Relaxed structures from a DFT study of these cases:
- the etch step (*Si)CF3 + F2(g) → *SiF + CF4(g) (F2 breaking the last C-Si back bond; once the site has reacted with 2 F2; C in place of the reacting Si atom) on Si(100)-(2×1), with one F on each dimer atom
- the etch step F2(g) → F (on a further Si and a further Si) + F (on a further Si), with the surface's Si-Si parted (the first reaction of F2 near the C-Si back bond of (*Si)CF3; once the site has reacted with 2 F2; C in place of the reacting Si atom) on Si(100)-(2×1), with one F on each dimer atom

They can include metastable forms, forms that only their symmetry keeps from distorting, and reference structures, such as a clean host or a free molecule. Many lattices were held, and may come from another functional. Learned potentials proposed many of the starting structures, and made any amorphous part.

A slab (1 C, 8 F, 16 H and 55 Si atoms), relaxed in r2SCAN+rVV10 with the first 32 atoms held:
80
Lattice="10.8715 0 0 0 10.8715 0 0 0 22.5" pbc="T T F"
H 0.806 0.806 6.004
H 6.24 0.804 6
H 1.912 1.912 6.004
H 7.35 1.914 6
H 3.523 3.523 6.004
H 8.957 3.522 6
H 4.63 4.63 6.004
H 10.068 4.632 6
H 0.804 6.24 6
H 6.241 6.241 6.004
H 1.914 7.35 6
H 7.348 7.348 6.004
H 3.522 8.957 6
H 8.959 8.959 6.004
H 4.632 10.068 6
H 10.066 10.066 6.004
Si 0 0 6.927
Si 5.436 0 6.927
Si 2.718 2.718 6.927
Si 8.154 2.718 6.927
Si 0 5.436 6.927
Si 5.436 5.436 6.927
Si 2.718 8.154 6.927
Si 8.154 8.154 6.927
Si 4.077 1.359 8.286
Si 9.513 1.359 8.286
Si 1.359 4.077 8.286
Si 6.795 4.077 8.286
Si 4.077 6.795 8.286
Si 9.513 6.795 8.286
Si 1.359 9.513 8.286
Si 6.795 9.513 8.286
Si 8.137 0.016 9.644
Si 5.472 2.682 9.624
Si 10.836 2.746 9.642
Si 2.693 5.461 9.634
Si 0.01 8.144 9.64
Si 5.409 8.189 9.643
Si 8.189 5.413 9.651
Si 2.742 10.837 9.651
Si 1.334 1.345 10.901
Si 4.09 4.064 10.874
Si 6.81 6.82 10.902
Si 9.509 9.517 10.945
Si 6.802 1.353 11.071
Si 9.526 4.082 11.112
Si 1.347 6.806 11.055
Si 4.072 9.5 11.111
Si 2.717 2.702 12.173
Si 5.453 5.436 12.173
Si 0 0.006 12.268
Si 8.148 8.155 12.268
Si 5.438 0.019 12.482
Si 8.136 2.716 12.483
Si 0.053 5.447 12.497
Si 2.707 8.1 12.496
Si 9.608 1.349 13.747
Si 3.994 1.467 13.704
Si 1.642 4.111 13.7
Si 6.688 4.16 13.704
Si 4.044 6.513 13.698
Si 9.458 6.851 13.74
Si 6.807 9.422 13.747
Si 1.305 9.568 13.739
C 3.237 4.918 14.561
Si 4.661 3.494 14.746
Si 2.224 0.523 14.918
Si 0.6 2.317 14.919
Si 7.631 5.931 14.917
Si 5.838 7.557 14.916
Si 10.361 8.667 14.94
Si 8.65 10.379 14.935
F 2.884 5.272 15.885
F 4.805 3.349 16.33
F 2.64 0.134 16.417
F 0.186 2.702 16.418
F 8.02 5.517 16.417
F 5.452 7.968 16.415
F 10.747 8.283 16.448
F 8.26 10.768 16.441

A slab (1 C, 10 F, 16 H and 55 Si atoms), relaxed in r2SCAN+rVV10 with the first 32 atoms held:
82
Lattice="10.8715 0 0 0 10.8715 0 0 0 22.5" pbc="T T F"
H 0.806 0.806 6.004
H 6.24 0.804 6
H 1.912 1.912 6.004
H 7.35 1.914 6
H 3.523 3.523 6.004
H 8.957 3.522 6
H 4.63 4.63 6.004
H 10.068 4.632 6
H 0.804 6.24 6
H 6.241 6.241 6.004
H 1.914 7.35 6
H 7.348 7.348 6.004
H 3.522 8.957 6
H 8.959 8.959 6.004
H 4.632 10.068 6
H 10.066 10.066 6.004
Si 0 0 6.927
Si 5.436 0 6.927
Si 2.718 2.718 6.927
Si 8.154 2.718 6.927
Si 0 5.436 6.927
Si 5.436 5.436 6.927
Si 2.718 8.154 6.927
Si 8.154 8.154 6.927
Si 4.077 1.359 8.286
Si 9.513 1.359 8.286
Si 1.359 4.077 8.286
Si 6.795 4.077 8.286
Si 4.077 6.795 8.286
Si 9.513 6.795 8.286
Si 1.359 9.513 8.286
Si 6.795 9.513 8.286
Si 8.135 0.019 9.644
Si 5.472 2.682 9.632
Si 10.867 2.731 9.641
Si 8.163 5.419 9.648
Si 2.691 5.462 9.638
Si 0.004 8.15 9.634
Si 5.423 8.158 9.642
Si 2.735 10.862 9.647
Si 4.088 4.065 10.887
Si 9.506 9.519 10.944
Si 1.378 1.379 10.962
Si 9.519 4.071 11.043
Si 1.339 6.816 11.044
Si 6.776 6.777 10.964
Si 4.084 9.506 11.043
Si 6.802 1.352 11.078
Si 0.004 0.015 12.265
Si 2.772 2.757 12.277
Si 5.396 5.383 12.277
Si 8.14 8.15 12.267
Si 8.185 2.719 12.446
Si 10.853 5.452 12.424
Si 2.703 8.173 12.424
Si 5.436 10.841 12.447
Si 9.606 1.333 13.749
Si 4.028 1.384 13.722
Si 6.769 4.127 13.721
Si 1.505 4.16 13.671
Si 3.996 6.652 13.673
Si 9.448 6.847 13.727
Si 6.824 9.422 13.75
Si 1.306 9.579 13.724
C 2.707 5.449 14.611
Si 2.21 0.521 14.934
Si 0.573 2.323 14.924
Si 7.632 5.943 14.934
Si 5.834 7.584 14.926
Si 10.386 8.642 14.912
Si 8.682 10.347 14.941
Si 5.587 2.567 15.02
F 6.696 1.459 15.379
F 1.872 6.282 15.351
F 3.432 4.724 15.541
F 2.601 0.136 16.439
F 0.173 2.702 16.428
F 5.097 3.058 16.442
F 8.014 5.551 16.44
F 5.459 7.985 16.43
F 10.77 8.264 16.421
F 8.401 10.63 16.491

A slab (1 C, 12 F, 16 H and 55 Si atoms), relaxed in r2SCAN+rVV10 with the first 32 atoms held:
84
Lattice="10.8715 0 0 0 10.8715 0 0 0 22.5" pbc="T T F"
H 0.806 0.806 6.004
H 6.24 0.804 6
H 1.912 1.912 6.004
H 7.35 1.914 6
H 3.523 3.523 6.004
H 8.957 3.522 6
H 4.63 4.63 6.004
H 10.068 4.632 6
H 0.804 6.24 6
H 6.241 6.241 6.004
H 1.914 7.35 6
H 7.348 7.348 6.004
H 3.522 8.957 6
H 8.959 8.959 6.004
H 4.632 10.068 6
H 10.066 10.066 6.004
Si 0 0 6.927
Si 5.436 0 6.927
Si 2.718 2.718 6.927
Si 8.154 2.718 6.927
Si 0 5.436 6.927
Si 5.436 5.436 6.927
Si 2.718 8.154 6.927
Si 8.154 8.154 6.927
Si 4.077 1.359 8.286
Si 9.513 1.359 8.286
Si 1.359 4.077 8.286
Si 6.795 4.077 8.286
Si 4.077 6.795 8.286
Si 9.513 6.795 8.286
Si 1.359 9.513 8.286
Si 6.795 9.513 8.286
Si 2.719 0.03 9.612
Si 8.127 0.02 9.643
Si 5.445 2.7 9.648
Si 10.866 2.737 9.648
Si 2.698 5.446 9.644
Si 0.022 8.114 9.638
Si 5.436 8.153 9.629
Si 8.173 5.412 9.668
Si 9.5 9.485 10.904
Si 4.123 9.596 10.94
Si 1.371 1.382 10.969
Si 4.055 4.063 10.951
Si 6.752 6.753 10.979
Si 6.79 1.372 11.069
Si 9.559 4.08 11.087
Si 1.374 6.787 11.07
Si 8.158 8.112 12.246
Si 10.85 10.856 12.215
Si 2.752 2.717 12.35
Si 5.338 5.409 12.346
Si 2.748 8.296 12.261
Si 8.151 2.741 12.436
Si 5.436 10.851 12.444
Si 0.059 5.414 12.535
Si 4.081 6.977 13.619
Si 1.295 9.532 13.633
Si 9.464 1.202 13.655
Si 9.443 6.805 13.73
Si 6.85 9.408 13.701
Si 4.001 1.326 13.776
Si 1.347 3.868 13.848
Si 6.73 4.119 13.752
F 2.749 6.54 14.45
Si 2.137 0.411 14.92
Si 0.34 2.03 14.904
Si 5.912 7.655 14.942
Si 10.405 8.597 14.87
Si 8.669 10.264 14.905
Si 5.611 2.496 15.043
Si 7.625 5.931 14.957
F 6.746 1.377 15.271
F 3.732 4.561 15.276
C 2.411 4.248 15.493
F 2.489 3.092 16.222
F 1.893 5.156 16.313
F 2.518 0.003 16.421
F 10.74 2.419 16.387
F 5.531 8.078 16.438
F 10.849 8.24 16.368
F 5.259 2.919 16.526
F 8.018 5.554 16.464
F 8.408 10.571 16.453

A slab (1 C, 12 F, 16 H and 55 Si atoms), relaxed in r2SCAN+rVV10 with the first 32 atoms held:
84
Lattice="10.8715 0 0 0 10.8715 0 0 0 22.5" pbc="T T F"
H 0.81 0.81 6
H 6.24 0.8 6
H 1.91 1.91 6
H 7.35 1.91 6
H 3.52 3.52 6
H 8.96 3.52 6
H 4.63 4.63 6
H 10.07 4.63 6
H 0.8 6.24 6
H 6.24 6.24 6
H 1.91 7.35 6
H 7.35 7.35 6
H 3.52 8.96 6
H 8.96 8.96 6
H 4.63 10.07 6
H 10.07 10.07 6
Si 0 0 6.93
Si 5.44 0 6.93
Si 2.72 2.72 6.93
Si 8.15 2.72 6.93
Si 0 5.44 6.93
Si 5.44 5.44 6.93
Si 2.72 8.15 6.93
Si 8.15 8.15 6.93
Si 4.08 1.36 8.29
Si 9.51 1.36 8.29
Si 1.36 4.08 8.29
Si 6.79 4.08 8.29
Si 4.08 6.79 8.29
Si 9.51 6.79 8.29
Si 1.36 9.51 8.29
Si 6.79 9.51 8.29
Si 8.13 0.019 9.644
Si 0.003 2.724 9.647
Si 8.184 5.407 9.612
Si 2.698 5.452 9.647
Si 0.02 8.123 9.646
Si 5.411 8.173 9.634
Si 2.726 0.006 9.675
Si 5.443 2.698 9.652
Si 4.083 4.097 10.948
Si 6.851 6.822 10.873
Si 9.53 9.525 10.922
Si 1.396 1.43 11.021
Si 9.492 4.047 11.02
Si 6.773 1.346 11.069
Si 1.339 6.76 11.076
Si 4.055 9.482 11.066
Si 5.536 5.442 12.172
Si 8.153 8.179 12.242
Si 0.022 10.867 12.26
Si 8.159 2.702 12.433
Si 2.745 2.85 12.409
Si 10.788 5.407 12.425
Si 5.393 10.854 12.446
Si 2.707 8.102 12.472
Si 4.253 6.715 13.626
Si 9.496 1.219 13.7
Si 6.78 4.147 13.692
Si 9.422 6.85 13.698
Si 6.807 9.436 13.71
Si 1.293 9.525 13.729
Si 3.997 1.387 13.753
Si 1.182 3.992 13.821
F 3.639 5.422 14.409
Si 2.185 0.449 14.941
Si 0.391 2.071 14.943
Si 7.656 5.941 14.943
Si 5.94 7.642 14.949
Si 10.34 8.631 14.911
Si 8.612 10.305 14.922
Si 5.472 2.706 15.008
F 1.571 6.446 15.239
C 1.298 5.122 15.438
F 6.529 1.706 15.676
F 0.022 5.115 15.931
F 4.745 3.457 16.201
F 2.583 0.079 16.448
F 2.095 4.687 16.412
F 8.052 5.529 16.437
F 5.516 8.055 16.436
F 10.677 8.284 16.437
F 0.023 2.386 16.469
F 8.303 10.638 16.455

A slab (10 F, 16 H and 55 Si atoms), relaxed in r2SCAN+rVV10 with the first 32 atoms held:
81
Lattice="10.8715 0 0 0 10.8715 0 0 0 22.5" pbc="T T F"
H 0.81 0.81 6
H 6.24 0.8 6
H 1.91 1.91 6
H 7.35 1.91 6
H 3.52 3.52 6
H 8.96 3.52 6
H 4.63 4.63 6
H 10.07 4.63 6
H 0.8 6.24 6
H 6.24 6.24 6
H 1.91 7.35 6
H 7.35 7.35 6
H 3.52 8.96 6
H 8.96 8.96 6
H 4.63 10.07 6
H 10.07 10.07 6
Si 0 0 6.93
Si 5.44 0 6.93
Si 2.72 2.72 6.93
Si 8.15 2.72 6.93
Si 0 5.44 6.93
Si 5.44 5.44 6.93
Si 2.72 8.15 6.93
Si 8.15 8.15 6.93
Si 4.08 1.36 8.29
Si 9.51 1.36 8.29
Si 1.36 4.08 8.29
Si 6.79 4.08 8.29
Si 4.08 6.79 8.29
Si 9.51 6.79 8.29
Si 1.36 9.51 8.29
Si 6.79 9.51 8.29
Si 8.131 0.019 9.645
Si 5.446 2.7 9.649
Si 10.87 2.725 9.645
Si 8.169 5.414 9.623
Si 2.702 5.45 9.645
Si 0.025 8.122 9.642
Si 5.415 8.168 9.639
Si 2.726 0.009 9.67
Si 4.077 4.085 10.946
Si 6.822 6.807 10.913
Si 9.529 9.517 10.916
Si 1.39 1.425 11.014
Si 9.486 4.048 11.016
Si 6.777 1.354 11.068
Si 1.356 6.769 11.07
Si 4.067 9.497 11.055
Si 5.482 5.428 12.222
Si 8.161 8.171 12.247
Si 0.016 10.864 12.253
Si 8.155 2.708 12.44
Si 2.736 2.842 12.399
Si 10.807 5.406 12.4
Si 5.405 10.862 12.446
Si 2.724 8.126 12.457
Si 9.502 1.219 13.698
Si 3.996 1.386 13.748
Si 6.771 4.144 13.713
Si 4.266 6.794 13.666
Si 9.449 6.836 13.691
Si 1.306 9.535 13.714
Si 6.853 9.472 13.706
Si 1.148 3.963 13.803
F 3.587 5.73 14.663
Si 2.187 0.45 14.946
Si 0.389 2.063 14.939
Si 7.674 5.947 14.937
Si 6.002 7.694 14.935
Si 10.372 8.617 14.899
Si 8.652 10.307 14.928
Si 5.451 2.706 15.022
F 1.448 4.875 15.094
F 6.49 1.716 15.731
F 4.678 3.472 16.177
F 2.591 0.061 16.447
F 0.006 2.467 16.441
F 8.081 5.539 16.43
F 5.566 8.084 16.426
F 10.757 8.23 16.405
F 8.343 10.638 16.462

A slab (10 F, 16 H and 55 Si atoms), relaxed in r2SCAN+rVV10 with the first 32 atoms held:
81
Lattice="10.8715 0 0 0 10.8715 0 0 0 22.5" pbc="T T F"
H 0.81 0.81 6
H 6.24 0.8 6
H 1.91 1.91 6
H 7.35 1.91 6
H 3.52 3.52 6
H 8.96 3.52 6
H 4.63 4.63 6
H 10.07 4.63 6
H 0.8 6.24 6
H 6.24 6.24 6
H 1.91 7.35 6
H 7.35 7.35 6
H 3.52 8.96 6
H 8.96 8.96 6
H 4.63 10.07 6
H 10.07 10.07 6
Si 0 0 6.93
Si 5.44 0 6.93
Si 2.72 2.72 6.93
Si 8.15 2.72 6.93
Si 0 5.44 6.93
Si 5.44 5.44 6.93
Si 2.72 8.15 6.93
Si 8.15 8.15 6.93
Si 4.08 1.36 8.29
Si 9.51 1.36 8.29
Si 1.36 4.08 8.29
Si 6.79 4.08 8.29
Si 4.08 6.79 8.29
Si 9.51 6.79 8.29
Si 1.36 9.51 8.29
Si 6.79 9.51 8.29
Si 8.13 0.019 9.645
Si 0 2.725 9.645
Si 2.703 5.449 9.645
Si 8.173 5.411 9.62
Si 0.023 8.123 9.642
Si 5.415 8.169 9.637
Si 2.725 0.009 9.67
Si 5.444 2.7 9.652
Si 6.829 6.809 10.903
Si 9.529 9.518 10.918
Si 1.391 1.427 11.016
Si 9.489 4.046 11.018
Si 4.076 4.088 10.951
Si 6.776 1.352 11.069
Si 1.354 6.768 11.068
Si 4.067 9.498 11.055
Si 5.493 5.434 12.213
Si 8.159 8.171 12.245
Si 0.017 10.865 12.253
Si 8.155 2.706 12.44
Si 2.732 2.846 12.407
Si 10.807 5.405 12.404
Si 5.402 10.86 12.449
Si 2.72 8.128 12.453
Si 9.498 1.213 13.699
Si 3.995 1.387 13.749
Si 6.772 4.146 13.709
Si 4.257 6.784 13.654
Si 9.444 6.836 13.69
Si 1.304 9.534 13.715
Si 6.839 9.457 13.708
Si 1.139 3.962 13.817
F 3.556 5.678 14.592
Si 2.188 0.446 14.948
Si 0.384 2.054 14.946
Si 7.67 5.946 14.938
Si 5.982 7.678 14.943
Si 10.368 8.616 14.897
Si 8.641 10.3 14.925
Si 5.453 2.709 15.019
F 1.416 4.864 15.122
F 6.495 1.722 15.729
F 4.685 3.477 16.176
F 2.595 0.058 16.448
F 8.081 5.537 16.431
F 5.558 8.074 16.436
F 10.752 8.227 16.403
F 0.003 2.448 16.451
F 8.333 10.632 16.459

A slab (1 C, 12 F, 16 H and 55 Si atoms), relaxed in r2SCAN+rVV10 with the first 32 atoms held:
84
Lattice="10.8715 0 0 0 10.8715 0 0 0 25" pbc="T T F"
H 0.81 0.81 6
H 6.24 0.8 6
H 1.91 1.91 6
H 7.35 1.91 6
H 3.52 3.52 6
H 8.96 3.52 6
H 4.63 4.63 6
H 10.07 4.63 6
H 0.8 6.24 6
H 6.24 6.24 6
H 1.91 7.35 6
H 7.35 7.35 6
H 3.52 8.96 6
H 8.96 8.96 6
H 4.63 10.07 6
H 10.07 10.07 6
Si 0 0 6.93
Si 5.44 0 6.93
Si 2.72 2.72 6.93
Si 8.15 2.72 6.93
Si 0 5.44 6.93
Si 5.44 5.44 6.93
Si 2.72 8.15 6.93
Si 8.15 8.15 6.93
Si 4.08 1.36 8.29
Si 9.51 1.36 8.29
Si 1.36 4.08 8.29
Si 6.79 4.08 8.29
Si 4.08 6.79 8.29
Si 9.51 6.79 8.29
Si 1.36 9.51 8.29
Si 6.79 9.51 8.29
Si 8.131 0.019 9.644
Si 0.003 2.724 9.648
Si 8.184 5.407 9.613
Si 2.697 5.453 9.648
Si 0.019 8.124 9.646
Si 5.411 8.172 9.635
Si 2.726 0.005 9.676
Si 5.443 2.698 9.653
Si 4.082 4.097 10.949
Si 6.851 6.822 10.876
Si 9.53 9.525 10.924
Si 1.395 1.429 11.024
Si 9.493 4.046 11.021
Si 6.772 1.345 11.07
Si 1.338 6.76 11.078
Si 4.055 9.48 11.067
Si 5.534 5.441 12.174
Si 8.153 8.178 12.245
Si 0.021 10.866 12.264
Si 8.159 2.7 12.433
Si 2.744 2.85 12.41
Si 10.788 5.406 12.428
Si 5.393 10.851 12.447
Si 2.706 8.1 12.475
Si 4.252 6.713 13.631
Si 9.496 1.218 13.704
Si 6.78 4.146 13.691
Si 9.421 6.849 13.703
Si 6.807 9.435 13.714
Si 1.292 9.523 13.733
Si 3.996 1.385 13.752
Si 1.181 3.992 13.826
F 3.638 5.423 14.418
Si 2.185 0.449 14.944
Si 0.391 2.07 14.946
Si 7.655 5.938 14.946
Si 10.338 8.63 14.917
Si 8.611 10.305 14.927
Si 5.474 2.701 15.003
Si 5.94 7.641 14.953
F 1.57 6.443 15.254
C 1.296 5.119 15.447
F 6.533 1.698 15.665
F 0.02 5.11 15.938
F 4.749 3.449 16.2
F 2.092 4.679 16.42
F 8.048 5.526 16.442
F 5.519 8.052 16.442
F 10.675 8.284 16.444
F 2.584 0.08 16.451
F 0.023 2.385 16.472
F 8.302 10.636 16.46

A slab (1 C, 14 F, 16 H and 55 Si atoms), relaxed in r2SCAN+rVV10 with the first 32 atoms held:
86
Lattice="10.8715 0 0 0 10.8715 0 0 0 25" pbc="T T F"
H 0.81 0.81 6
H 6.24 0.8 6
H 1.91 1.91 6
H 7.35 1.91 6
H 3.52 3.52 6
H 8.96 3.52 6
H 4.63 4.63 6
H 10.07 4.63 6
H 0.8 6.24 6
H 6.24 6.24 6
H 1.91 7.35 6
H 7.35 7.35 6
H 3.52 8.96 6
H 8.96 8.96 6
H 4.63 10.07 6
H 10.07 10.07 6
Si 0 0 6.93
Si 5.44 0 6.93
Si 2.72 2.72 6.93
Si 8.15 2.72 6.93
Si 0 5.44 6.93
Si 5.44 5.44 6.93
Si 2.72 8.15 6.93
Si 8.15 8.15 6.93
Si 4.08 1.36 8.29
Si 9.51 1.36 8.29
Si 1.36 4.08 8.29
Si 6.79 4.08 8.29
Si 4.08 6.79 8.29
Si 9.51 6.79 8.29
Si 1.36 9.51 8.29
Si 6.79 9.51 8.29
Si 8.13 0.021 9.644
Si 0.001 2.725 9.647
Si 8.183 5.407 9.614
Si 2.698 5.453 9.648
Si 0.019 8.125 9.646
Si 5.411 8.17 9.636
Si 2.726 0.004 9.676
Si 5.443 2.699 9.653
Si 6.849 6.82 10.881
Si 9.529 9.528 10.923
Si 1.393 1.429 11.02
Si 9.49 4.046 11.023
Si 4.085 4.099 10.95
Si 6.773 1.348 11.072
Si 1.338 6.76 11.077
Si 4.055 9.478 11.067
Si 5.537 5.437 12.186
Si 8.151 8.183 12.243
Si 0.021 10.866 12.265
Si 8.159 2.703 12.442
Si 2.741 2.851 12.403
Si 10.787 5.408 12.426
Si 5.392 10.853 12.444
Si 2.706 8.097 12.475
Si 4.251 6.713 13.635
Si 9.496 1.218 13.709
Si 3.99 1.386 13.741
Si 6.783 4.144 13.714
Si 9.419 6.852 13.697
Si 6.808 9.442 13.713
Si 1.29 9.518 13.731
Si 1.181 3.992 13.821
F 3.642 5.427 14.433
Si 2.189 0.442 14.936
Si 0.401 2.064 14.937
Si 10.336 8.628 14.917
Si 8.613 10.305 14.93
Si 5.477 2.676 15.004
Si 7.656 5.952 14.952
Si 5.938 7.65 14.95
F 1.562 6.437 15.26
C 1.292 5.112 15.447
F 6.522 1.625 15.612
F 0.016 5.096 15.938
F 4.777 3.397 16.232
F 2.589 0.081 16.445
F 2.089 4.671 16.42
F 5.515 8.065 16.438
F 10.671 8.28 16.444
F 0.06 2.374 16.474
F 8.06 5.586 16.455
F 8.312 10.633 16.466
F 8.637 2.854 17.295
F 7.368 3.119 17.836

A slab (1 C, 14 F, 16 H and 55 Si atoms), relaxed in r2SCAN+rVV10 with the first 32 atoms held:
86
Lattice="10.8715 0 0 0 10.8715 0 0 0 25" pbc="T T F"
H 0.81 0.81 6
H 6.24 0.8 6
H 1.91 1.91 6
H 7.35 1.91 6
H 3.52 3.52 6
H 8.96 3.52 6
H 4.63 4.63 6
H 10.07 4.63 6
H 0.8 6.24 6
H 6.24 6.24 6
H 1.91 7.35 6
H 7.35 7.35 6
H 3.52 8.96 6
H 8.96 8.96 6
H 4.63 10.07 6
H 10.07 10.07 6
Si 0 0 6.93
Si 5.44 0 6.93
Si 2.72 2.72 6.93
Si 8.15 2.72 6.93
Si 0 5.44 6.93
Si 5.44 5.44 6.93
Si 2.72 8.15 6.93
Si 8.15 8.15 6.93
Si 4.08 1.36 8.29
Si 9.51 1.36 8.29
Si 1.36 4.08 8.29
Si 6.79 4.08 8.29
Si 4.08 6.79 8.29
Si 9.51 6.79 8.29
Si 1.36 9.51 8.29
Si 6.79 9.51 8.29
Si 8.128 0.018 9.64
Si 0.012 2.721 9.648
Si 2.697 5.444 9.647
Si 8.189 5.403 9.608
Si 5.408 8.178 9.632
Si 2.723 0.012 9.677
Si 5.438 2.7 9.653
Si 0.017 8.127 9.66
Si 6.854 6.825 10.854
Si 9.524 9.545 10.943
Si 1.436 1.47 11.04
Si 9.485 4.021 11.014
Si 4.105 4.119 10.955
Si 6.758 1.321 11.06
Si 1.328 6.736 11.08
Si 4.041 9.486 11.06
Si 5.576 5.443 12.174
Si 8.16 8.154 12.239
Si 0.044 0.047 12.273
Si 8.066 2.76 12.415
Si 10.77 5.368 12.436
Si 2.828 2.847 12.452
Si 2.688 8.1 12.452
Si 5.379 10.839 12.456
Si 9.234 1.069 13.55
Si 4.224 6.698 13.593
Si 6.588 4.018 13.737
Si 9.367 6.776 13.706
Si 6.711 9.316 13.684
Si 1.231 9.49 13.71
Si 4.082 1.392 13.835
Si 1.263 4.016 13.836
F 3.552 5.38 14.278
Si 2.307 0.274 14.946
Si 7.588 5.796 14.892
Si 10.286 8.563 14.895
Si 8.494 10.16 14.891
F 10.025 1.836 15.046
Si 5.9 7.523 14.966
Si 0.845 2.148 15.228
F 1.539 6.524 15.159
C 1.347 5.198 15.428
Si 5.485 2.4 15.488
F 7.058 2.026 15.619
F 0.091 5.129 15.96
F 5.033 3.721 16.268
F 2.2 4.867 16.394
F 8.048 5.426 16.384
F 10.644 8.285 16.43
F 2.662 10.617 16.41
F 8.276 10.613 16.406
F 5.528 7.986 16.451
F 4.983 1.309 16.573
F 0.823 2.513 16.765

A slab (1 C, 14 F, 16 H and 55 Si atoms), relaxed in r2SCAN+rVV10 with the first 32 atoms held:
86
Lattice="10.8715 0 0 0 10.8715 0 0 0 25" pbc="T T F"
H 0.81 0.81 6
H 6.24 0.8 6
H 1.91 1.91 6
H 7.35 1.91 6
H 3.52 3.52 6
H 8.96 3.52 6
H 4.63 4.63 6
H 10.07 4.63 6
H 0.8 6.24 6
H 6.24 6.24 6
H 1.91 7.35 6
H 7.35 7.35 6
H 3.52 8.96 6
H 8.96 8.96 6
H 4.63 10.07 6
H 10.07 10.07 6
Si 0 0 6.93
Si 5.44 0 6.93
Si 2.72 2.72 6.93
Si 8.15 2.72 6.93
Si 0 5.44 6.93
Si 5.44 5.44 6.93
Si 2.72 8.15 6.93
Si 8.15 8.15 6.93
Si 4.08 1.36 8.29
Si 9.51 1.36 8.29
Si 1.36 4.08 8.29
Si 6.79 4.08 8.29
Si 4.08 6.79 8.29
Si 9.51 6.79 8.29
Si 1.36 9.51 8.29
Si 6.79 9.51 8.29
Si 8.131 0.019 9.644
Si 0.002 2.725 9.648
Si 8.183 5.408 9.614
Si 2.698 5.452 9.648
Si 0.02 8.124 9.646
Si 5.412 8.172 9.636
Si 2.726 0.005 9.676
Si 5.443 2.698 9.652
Si 4.084 4.097 10.95
Si 6.85 6.822 10.88
Si 9.53 9.525 10.923
Si 1.395 1.43 11.022
Si 9.492 4.048 11.022
Si 6.773 1.346 11.07
Si 1.338 6.76 11.078
Si 4.055 9.481 11.066
Si 5.533 5.441 12.179
Si 8.154 8.179 12.247
Si 0.021 10.867 12.262
Si 8.159 2.702 12.435
Si 2.746 2.848 12.409
Si 10.788 5.407 12.429
Si 5.393 10.853 12.446
Si 2.707 8.101 12.473
Si 4.251 6.716 13.633
Si 9.497 1.22 13.704
Si 6.782 4.147 13.697
Si 9.422 6.85 13.707
Si 6.808 9.438 13.713
Si 1.293 9.525 13.728
Si 3.997 1.384 13.754
Si 1.184 3.99 13.822
F 3.631 5.434 14.428
Si 2.186 0.447 14.944
Si 0.393 2.07 14.946
Si 10.34 8.637 14.914
Si 8.61 10.308 14.926
Si 5.471 2.704 15.007
Si 7.656 5.941 14.952
Si 5.941 7.645 14.954
F 1.551 6.442 15.259
C 1.282 5.115 15.443
F 6.526 1.704 15.679
F 10.867 5.095 15.907
F 4.737 3.456 16.196
F 2.061 4.679 16.431
F 8.049 5.533 16.449
F 5.517 8.057 16.442
F 10.681 8.314 16.446
F 2.583 0.074 16.45
F 0.024 2.384 16.472
F 8.304 10.635 16.461
F 10.459 6.459 18.324
F 10.315 5.18 18.878

A slab (1 C, 14 F, 16 H and 55 Si atoms), relaxed in r2SCAN+rVV10 with the first 32 atoms held:
86
Lattice="10.8715 0 0 0 10.8715 0 0 0 25" pbc="T T F"
H 0.81 0.81 6
H 6.24 0.8 6
H 1.91 1.91 6
H 7.35 1.91 6
H 3.52 3.52 6
H 8.96 3.52 6
H 4.63 4.63 6
H 10.07 4.63 6
H 0.8 6.24 6
H 6.24 6.24 6
H 1.91 7.35 6
H 7.35 7.35 6
H 3.52 8.96 6
H 8.96 8.96 6
H 4.63 10.07 6
H 10.07 10.07 6
Si 0 0 6.93
Si 5.44 0 6.93
Si 2.72 2.72 6.93
Si 8.15 2.72 6.93
Si 0 5.44 6.93
Si 5.44 5.44 6.93
Si 2.72 8.15 6.93
Si 8.15 8.15 6.93
Si 4.08 1.36 8.29
Si 9.51 1.36 8.29
Si 1.36 4.08 8.29
Si 6.79 4.08 8.29
Si 4.08 6.79 8.29
Si 9.51 6.79 8.29
Si 1.36 9.51 8.29
Si 6.79 9.51 8.29
Si 8.13 0.021 9.644
Si 0 2.725 9.647
Si 8.183 5.407 9.614
Si 2.699 5.453 9.648
Si 0.019 8.124 9.646
Si 5.412 8.17 9.636
Si 2.725 0.005 9.676
Si 5.443 2.699 9.653
Si 6.849 6.819 10.881
Si 9.53 9.528 10.922
Si 1.392 1.43 11.021
Si 9.491 4.046 11.023
Si 4.085 4.099 10.951
Si 6.774 1.349 11.071
Si 1.338 6.76 11.077
Si 4.055 9.479 11.066
Si 5.537 5.437 12.186
Si 8.151 8.183 12.242
Si 0.02 10.867 12.265
Si 8.159 2.704 12.442
Si 2.74 2.852 12.404
Si 10.787 5.408 12.428
Si 5.392 10.854 12.442
Si 2.707 8.098 12.474
Si 4.252 6.714 13.635
Si 9.496 1.219 13.709
Si 3.99 1.387 13.74
Si 6.784 4.146 13.713
Si 9.42 6.853 13.697
Si 6.809 9.443 13.71
Si 1.292 9.52 13.73
Si 1.181 3.992 13.824
F 3.643 5.429 14.434
Si 2.189 0.444 14.937
Si 0.4 2.065 14.94
Si 5.939 7.652 14.948
Si 10.338 8.63 14.916
Si 8.612 10.306 14.929
Si 5.477 2.677 15.001
Si 7.656 5.955 14.951
F 1.563 6.44 15.26
C 1.294 5.114 15.449
F 6.525 1.625 15.603
F 0.017 5.099 15.94
F 4.775 3.393 16.231
F 2.592 0.08 16.444
F 2.09 4.673 16.421
F 5.521 8.064 16.438
F 10.673 8.282 16.442
F 0.051 2.374 16.476
F 8.062 5.597 16.456
F 8.308 10.631 16.465
F 8.605 2.882 17.297
F 7.331 3.188 17.801
